Relaxed structures from a DFT study of NH adsorbed on Al/Ni-terminated NiAl(110)

They can include metastable forms and reference structures, such as a clean host or a free molecule. Learned potentials proposed many of the starting structures, and made any amorphous part.

A slab (Al32HNNi32), relaxed in rev-vdW-DF2 with the first 32 atoms held:
66
Lattice="9.9787 0 0 -3.3262 9.408 0 0 0 22.5" pbc="T T F"
Ni 0 0 6
Al 2.495 0 6
Ni 4.989 0 6
Al 7.484 0 6
Al -0.832 2.352 6
Ni 1.663 2.352 6
Al 4.158 2.352 6
Ni 6.652 2.352 6
Ni -1.663 4.704 6
Al 0.832 4.704 6
Ni 3.326 4.704 6
Al 5.821 4.704 6
Al -2.495 7.056 6
Ni 0 7.056 6
Al 2.495 7.056 6
Ni 4.989 7.056 6
Al 0.832 1.176 8.037
Ni 3.326 1.176 8.037
Al 5.821 1.176 8.037
Ni 8.316 1.176 8.037
Ni 0 3.528 8.037
Al 2.495 3.528 8.037
Ni 4.989 3.528 8.037
Al 7.484 3.528 8.037
Al -0.832 5.88 8.037
Ni 1.663 5.88 8.037
Al 4.158 5.88 8.037
Ni 6.653 5.88 8.037
Ni -1.663 8.232 8.037
Al 0.832 8.232 8.037
Ni 3.326 8.232 8.037
Al 5.821 8.232 8.037
Ni 1.675 2.355 10.02
Al 4.164 2.35 10.05
Ni 6.643 2.359 10.037
Al 0.839 4.71 10.037
Ni 3.315 4.712 10.02
Al 5.824 4.699 10.05
Al 2.492 7.047 10.037
Ni 4.99 7.043 10.02
Ni 0.002 7.054 10.034
Ni 5.02 0.003 10.06
Al 7.49 0.003 10.073
Ni 9.965 0.01 10.07
Al 9.146 2.345 10.073
Ni 8.323 4.674 10.06
Al -2.487 7.05 10.051
Al -0.823 9.403 10.051
Ni 0.062 3.563 11.949
Ni 4.941 3.562 11.934
Ni 3.314 8.161 11.949
Ni 8.451 1.08 12.027
Ni 3.346 1.158 11.976
Ni 1.675 5.872 11.975
Ni 6.676 5.868 11.976
Ni -1.63 8.208 11.98
Al 0.899 1.168 12.147
Al 5.851 8.171 12.147
Al 5.8 1.162 12.223
Al 2.508 3.52 12.167
Al 7.49 3.552 12.223
Al -0.811 5.87 12.182
Al 4.17 5.87 12.167
Al 0.848 8.216 12.182
N 7.171 1.985 13.236
H 7.335 1.87 14.24

A slab (Al32HNNi32), relaxed in rev-vdW-DF2 with the first 32 atoms held:
66
Lattice="9.9787 0 0 -3.3262 9.408 0 0 0 22.5" pbc="T T F"
Ni 0 0 6
Al 2.495 0 6
Ni 4.989 0 6
Al 7.484 0 6
Al -0.832 2.352 6
Ni 1.663 2.352 6
Al 4.158 2.352 6
Ni 6.652 2.352 6
Ni -1.663 4.704 6
Al 0.832 4.704 6
Ni 3.326 4.704 6
Al 5.821 4.704 6
Al -2.495 7.056 6
Ni 0 7.056 6
Al 2.495 7.056 6
Ni 4.989 7.056 6
Al 0.832 1.176 8.037
Ni 3.326 1.176 8.037
Al 5.821 1.176 8.037
Ni 8.316 1.176 8.037
Ni 0 3.528 8.037
Al 2.495 3.528 8.037
Ni 4.989 3.528 8.037
Al 7.484 3.528 8.037
Al -0.832 5.88 8.037
Ni 1.663 5.88 8.037
Al 4.158 5.88 8.037
Ni 6.653 5.88 8.037
Ni -1.663 8.232 8.037
Al 0.832 8.232 8.037
Ni 3.326 8.232 8.037
Al 5.821 8.232 8.037
Al 2.495 0 10.035
Ni 9.963 0.026 10.022
Al 4.139 2.325 10.029
Ni 1.633 2.358 10.022
Al 9.131 2.363 10.038
Al 2.51 7.045 10.038
Al -2.476 7.083 10.029
Ni 0.03 7.05 10.022
Ni 1.678 9.382 10.022
Al 7.484 0 10.076
Ni 6.644 2.378 10.077
Al 0.831 4.704 10.076
Ni 3.353 4.705 10.077
Al 5.821 4.704 10.056
Ni 8.288 4.704 10.077
Ni 4.998 7.03 10.077
Ni 3.293 1.13 11.973
Ni 8.289 1.261 11.994
Ni -0.089 3.525 11.994
Ni 1.751 5.884 11.994
Ni 3.352 8.148 11.994
Ni -1.631 8.279 11.973
Ni 4.794 3.253 12.072
Ni 6.846 6.155 12.072
Al 5.819 1.076 12.17
Al 0.811 1.19 12.174
Al 2.4 3.493 12.17
Al 7.363 3.614 12.194
Al 4.277 5.795 12.193
Al -0.738 5.916 12.17
Al 0.851 8.218 12.174
Al 5.822 8.333 12.17
N 5.82 4.705 12.977
H 5.82 4.705 14.006

A slab (Al32HNNi32), relaxed in rev-vdW-DF2 with the first 32 atoms held:
66
Lattice="9.9787 0 0 -3.3262 9.408 0 0 0 22.5" pbc="T T F"
Ni 0 0 6
Al 2.495 0 6
Ni 4.989 0 6
Al 7.484 0 6
Al -0.832 2.352 6
Ni 1.663 2.352 6
Al 4.158 2.352 6
Ni 6.652 2.352 6
Ni -1.663 4.704 6
Al 0.832 4.704 6
Ni 3.326 4.704 6
Al 5.821 4.704 6
Al -2.495 7.056 6
Ni 0 7.056 6
Al 2.495 7.056 6
Ni 4.989 7.056 6
Al 0.832 1.176 8.037
Ni 3.326 1.176 8.037
Al 5.821 1.176 8.037
Ni 8.316 1.176 8.037
Ni 0 3.528 8.037
Al 2.495 3.528 8.037
Ni 4.989 3.528 8.037
Al 7.484 3.528 8.037
Al -0.832 5.88 8.037
Ni 1.663 5.88 8.037
Al 4.158 5.88 8.037
Ni 6.653 5.88 8.037
Ni -1.663 8.232 8.037
Al 0.832 8.232 8.037
Ni 3.326 8.232 8.037
Al 5.821 8.232 8.037
Ni 0.013 0.004 10.021
Al 2.501 -0.001 10.049
Ni 4.981 0.007 10.036
Al 4.162 2.347 10.05
Al -0.825 2.358 10.037
Ni 1.653 2.359 10.019
Ni -1.662 4.702 10.034
Al 0.828 4.694 10.036
Ni 3.327 4.691 10.02
Al 5.827 4.697 10.05
Ni 6.661 2.323 10.06
Al -2.487 7.05 10.051
Ni 0.03 7.059 10.06
Al 2.501 7.059 10.072
Ni 4.976 7.065 10.07
Al 4.158 9.401 10.072
Ni 3.279 1.211 11.934
Ni 8.379 1.211 11.949
Ni 1.65 5.81 11.948
Ni 0.011 3.519 11.975
Ni 5.013 3.515 11.976
Ni 6.684 5.856 11.979
Ni 3.457 8.139 12.025
Ni -1.644 8.214 11.976
Al 4.187 5.821 12.148
Al 5.886 8.224 12.146
Al 0.846 1.167 12.166
Al 5.827 1.2 12.22
Al 2.507 3.517 12.166
Al 7.504 3.517 12.181
Al -0.815 5.863 12.182
Al 0.811 8.219 12.22
N 2.177 9.044 13.236
H 2.345 8.925 14.239
